Relaxed surfaces of NiZn5 (P-62m)

Miller indices refer to the conventional cell with roughly a = 4.7 Å, c = 4.3 Å. A slab's termination, or an adsorbate's site, needn't be the most stable one. Unless it was free, the lattice is the bulk crystal's, which may come from another functional.

A (0001) slab (3 Ni and 15 Zn atoms), relaxed in r2SCAN with the first 9 atoms held:
18
Lattice="4.636 0 0 -2.318 4.0149 0 0 0 24.4782" pbc="T T F"
Zn 1.536 0 5.623
Zn -0.768 1.33 5.623
Zn 1.55 2.685 5.623
Ni 0 0 7.816
Zn 2.318 1.338 7.821
Zn 0 2.677 7.821
Zn 1.493 0 9.939
Zn -0.746 1.293 9.939
Zn 1.572 2.722 9.939
Ni 0 0 12.044
Zn 2.318 1.338 12.051
Zn 0 2.677 12.051
Zn 1.512 0 14.173
Zn -0.756 1.31 14.173
Zn 1.562 2.705 14.173
Ni 0 0 16.157
Zn 2.318 1.338 16.415
Zn 0 2.677 16.415

A (0001) slab with Cl added as an adsorbate (1 Cl, 9 Ni and 45 Zn atoms), relaxed in r2SCAN with the first 27 atoms held:
55
Lattice="0 8.0298 0 -6.954 4.0149 0 0 0 24.4782" pbc="T T F"
Zn -0.768 1.33 5.623
Zn -3.086 2.685 5.623
Zn -5.418 4.015 5.623
Zn -0.782 4.015 5.623
Zn -3.086 5.345 5.623
Zn -5.404 6.7 5.623
Zn -0.768 6.7 5.623
Zn -3.1 8.03 5.623
Zn -5.404 9.36 5.623
Ni 0 0 7.816
Zn -2.318 1.338 7.821
Zn -4.636 2.677 7.821
Zn 0 2.677 7.821
Ni -2.318 4.015 7.816
Zn -4.636 5.353 7.821
Zn 0 5.353 7.821
Zn -2.318 6.691 7.821
Ni -4.636 8.03 7.816
Zn -0.746 1.293 9.939
Zn -3.064 2.722 9.939
Zn -5.461 4.015 9.939
Zn -0.825 4.015 9.939
Zn -3.064 5.308 9.939
Zn -5.382 6.737 9.939
Zn -0.746 6.737 9.939
Zn -3.143 8.03 9.939
Zn -5.382 9.322 9.939
Ni -6.945 4.033 12.021
Zn -2.338 6.695 12.04
Zn -6.943 9.353 12.04
Zn 0 2.67 12.065
Ni -2.313 4.025 12.058
Zn -4.643 5.351 12.065
Ni -4.642 8.021 12.057
Zn -2.329 9.358 12.056
Zn -4.641 10.693 12.056
Zn -0.757 6.723 14.068
Zn -0.764 1.286 14.164
Zn -3.073 2.711 14.157
Zn -5.462 3.998 14.164
Zn -0.798 4.018 14.183
Zn -3.078 5.334 14.182
Zn -5.406 6.699 14.224
Zn -3.144 8.025 14.193
Zn -5.39 9.322 14.193
Ni -0.042 7.96 16.103
Ni -2.322 4.011 16.158
Ni -4.615 8.07 16.207
Zn -0.242 2.626 16.421
Zn -4.561 5.12 16.422
Zn -0.057 5.383 16.371
Zn -2.269 6.66 16.369
Zn -2.38 9.311 16.423
Zn -4.658 10.627 16.422
Cl -5.329 6.835 18.007

A (0001) slab with Cl added as an adsorbate (1 Cl, 9 Ni and 45 Zn atoms), relaxed in r2SCAN with the first 27 atoms held:
55
Lattice="0 8.0298 0 -6.954 4.0149 0 0 0 24.4782" pbc="T T F"
Zn -0.768 1.33 5.623
Zn -3.086 2.685 5.623
Zn -5.418 4.015 5.623
Zn -0.782 4.015 5.623
Zn -3.086 5.345 5.623
Zn -5.404 6.7 5.623
Zn -0.768 6.7 5.623
Zn -3.1 8.03 5.623
Zn -5.404 9.36 5.623
Ni 0 0 7.816
Zn -2.318 1.338 7.821
Zn -4.636 2.677 7.821
Zn 0 2.677 7.821
Ni -2.318 4.015 7.816
Zn -4.636 5.353 7.821
Zn 0 5.353 7.821
Zn -2.318 6.691 7.821
Ni -4.636 8.03 7.816
Zn -0.746 1.293 9.939
Zn -3.064 2.722 9.939
Zn -5.461 4.015 9.939
Zn -0.825 4.015 9.939
Zn -3.064 5.308 9.939
Zn -5.382 6.737 9.939
Zn -0.746 6.737 9.939
Zn -3.143 8.03 9.939
Zn -5.382 9.322 9.939
Zn -2.302 1.334 12.045
Zn -4.647 2.688 12.045
Ni -2.321 4.009 12.026
Zn -0.001 5.371 12.046
Zn -2.302 6.699 12.046
Ni -4.652 8.002 12.044
Ni -6.953 4.017 12.066
Zn -4.644 5.359 12.069
Zn -6.945 6.687 12.069
Zn -3.068 2.715 14.111
Zn -0.813 4.043 14.137
Zn -3.047 5.332 14.137
Zn -3.132 8.031 14.129
Zn -5.387 9.333 14.129
Zn -0.748 1.309 14.219
Zn -5.446 4.022 14.219
Zn -5.4 6.707 14.24
Zn -0.751 6.73 14.21
Ni -2.33 3.995 16.119
Ni -4.601 8.09 16.126
Ni -0.045 7.952 16.231
Zn -0.063 2.881 16.422
Zn -4.428 5.401 16.422
Zn -2.28 6.743 16.43
Zn -6.928 9.426 16.43
Zn -2.375 9.39 16.358
Zn -4.588 10.668 16.358
Cl -6.283 5.178 18.031

A (0001) slab with Cl added as an adsorbate (1 Cl, 9 Ni and 45 Zn atoms), relaxed in r2SCAN with the first 27 atoms held:
55
Lattice="0 8.0298 0 -6.954 4.0149 0 0 0 24.4782" pbc="T T F"
Zn -0.768 1.33 5.623
Zn -3.086 2.685 5.623
Zn -5.418 4.015 5.623
Zn -0.782 4.015 5.623
Zn -3.086 5.345 5.623
Zn -5.404 6.7 5.623
Zn -0.768 6.7 5.623
Zn -3.1 8.03 5.623
Zn -5.404 9.36 5.623
Ni 0 0 7.816
Zn -2.318 1.338 7.821
Zn -4.636 2.677 7.821
Zn 0 2.677 7.821
Ni -2.318 4.015 7.816
Zn -4.636 5.353 7.821
Zn 0 5.353 7.821
Zn -2.318 6.691 7.821
Ni -4.636 8.03 7.816
Zn -0.746 1.293 9.939
Zn -3.064 2.722 9.939
Zn -5.461 4.015 9.939
Zn -0.825 4.015 9.939
Zn -3.064 5.308 9.939
Zn -5.382 6.737 9.939
Zn -0.746 6.737 9.939
Zn -3.143 8.03 9.939
Zn -5.382 9.322 9.939
Ni 0 0 12.034
Ni -2.318 4.015 12.004
Ni -4.636 8.03 12.035
Zn -4.649 5.348 12.057
Zn -6.953 6.678 12.057
Zn -2.307 6.7 12.057
Zn -6.953 9.382 12.057
Zn -2.307 9.36 12.057
Zn -4.649 10.712 12.057
Zn -3.066 2.719 14.117
Zn -0.822 4.015 14.117
Zn -3.066 5.31 14.117
Zn -0.752 1.303 14.213
Zn -5.45 4.015 14.213
Zn -5.39 6.723 14.18
Zn -0.752 6.727 14.213
Zn -3.128 8.03 14.18
Zn -5.39 9.336 14.18
Ni -2.318 4.015 16.122
Ni 0 0 16.226
Ni -4.636 8.03 16.17
Zn -4.585 5.385 16.4
Zn -2.371 6.663 16.4
Zn -6.952 6.752 16.4
Zn -6.952 9.308 16.4
Zn -2.371 9.396 16.4
Zn -4.585 10.674 16.4
Cl 0 0 18.384

A (0001) slab with OH added as an adsorbate (1 H, 9 Ni, 1 O and 45 Zn atoms), relaxed in r2SCAN with the first 27 atoms held:
56
Lattice="0 8.0298 0 -6.954 4.0149 0 0 0 24.4782" pbc="T T F"
Zn -0.768 1.33 5.623
Zn -3.086 2.685 5.623
Zn -5.418 4.015 5.623
Zn -0.782 4.015 5.623
Zn -3.086 5.345 5.623
Zn -5.404 6.7 5.623
Zn -0.768 6.7 5.623
Zn -3.1 8.03 5.623
Zn -5.404 9.36 5.623
Ni 0 0 7.816
Zn -2.318 1.338 7.821
Zn -4.636 2.677 7.821
Zn 0 2.677 7.821
Ni -2.318 4.015 7.816
Zn -4.636 5.353 7.821
Zn 0 5.353 7.821
Zn -2.318 6.691 7.821
Ni -4.636 8.03 7.816
Zn -0.746 1.293 9.939
Zn -3.064 2.722 9.939
Zn -5.461 4.015 9.939
Zn -0.825 4.015 9.939
Zn -3.064 5.308 9.939
Zn -5.382 6.737 9.939
Zn -0.746 6.737 9.939
Zn -3.143 8.03 9.939
Zn -5.382 9.322 9.939
Zn -2.304 1.334 12.042
Zn -4.647 2.687 12.042
Ni -2.322 4.007 12.039
Zn -0.002 5.364 12.049
Zn -2.307 6.695 12.049
Ni -4.649 8.008 12.044
Ni -6.951 4.021 12.066
Zn -4.641 5.363 12.065
Zn -6.943 6.692 12.065
Zn -3.073 2.707 14.12
Zn -3.126 8.032 14.131
Zn -5.39 9.339 14.131
Zn -0.742 1.318 14.208
Zn -5.442 4.031 14.208
Zn -0.811 4.035 14.158
Zn -3.054 5.33 14.158
Zn -5.396 6.713 14.236
Zn -0.754 6.724 14.195
Ni -2.342 3.974 16.142
Ni -4.587 8.115 16.117
Ni -0.052 7.939 16.209
Zn -2.261 6.765 16.436
Zn -2.368 9.393 16.371
Zn -6.919 9.454 16.436
Zn -4.589 10.675 16.371
Zn -0.095 2.926 16.466
Zn -4.373 5.396 16.466
O -6.188 5.341 17.398
H -6.262 5.213 18.35

A (0001) slab with OH added as an adsorbate (1 H, 9 Ni, 1 O and 45 Zn atoms), relaxed in r2SCAN with the first 27 atoms held:
56
Lattice="0 8.0298 0 -6.954 4.0149 0 0 0 24.4782" pbc="T T F"
Zn -0.768 1.33 5.623
Zn -3.086 2.685 5.623
Zn -5.418 4.015 5.623
Zn -0.782 4.015 5.623
Zn -3.086 5.345 5.623
Zn -5.404 6.7 5.623
Zn -0.768 6.7 5.623
Zn -3.1 8.03 5.623
Zn -5.404 9.36 5.623
Ni 0 0 7.816
Zn -2.318 1.338 7.821
Zn -4.636 2.677 7.821
Zn 0 2.677 7.821
Ni -2.318 4.015 7.816
Zn -4.636 5.353 7.821
Zn 0 5.353 7.821
Zn -2.318 6.691 7.821
Ni -4.636 8.03 7.816
Zn -0.746 1.293 9.939
Zn -3.064 2.722 9.939
Zn -5.461 4.015 9.939
Zn -0.825 4.015 9.939
Zn -3.064 5.308 9.939
Zn -5.382 6.737 9.939
Zn -0.746 6.737 9.939
Zn -3.143 8.03 9.939
Zn -5.382 9.322 9.939
Ni -0.007 0.011 12.05
Ni -2.309 3.999 12.029
Zn -4.654 5.356 12.038
Zn -2.312 6.708 12.038
Zn -2.328 1.348 12.056
Zn -4.641 2.686 12.063
Zn -0.004 2.69 12.056
Zn -0.007 5.362 12.063
Ni -4.63 8.018 12.066
Zn -3.076 5.327 14.072
Zn -0.772 1.336 14.174
Zn -3.07 2.722 14.193
Zn -5.456 4.025 14.178
Zn -0.823 4.019 14.193
Zn -5.407 6.715 14.194
Zn -0.758 6.737 14.178
Zn -3.114 8.04 14.194
Zn -5.393 9.34 14.17
Ni -2.382 4.125 16.116
Ni -4.641 8.037 16.178
Ni -6.943 12.022 16.167
Zn -4.728 2.779 16.431
Zn -4.6 5.409 16.381
Zn -0.044 5.482 16.431
Zn -2.385 6.688 16.381
Zn -6.852 6.988 16.49
Zn -2.628 9.427 16.49
O -0.794 1.372 17.395
H -0.703 1.216 18.341
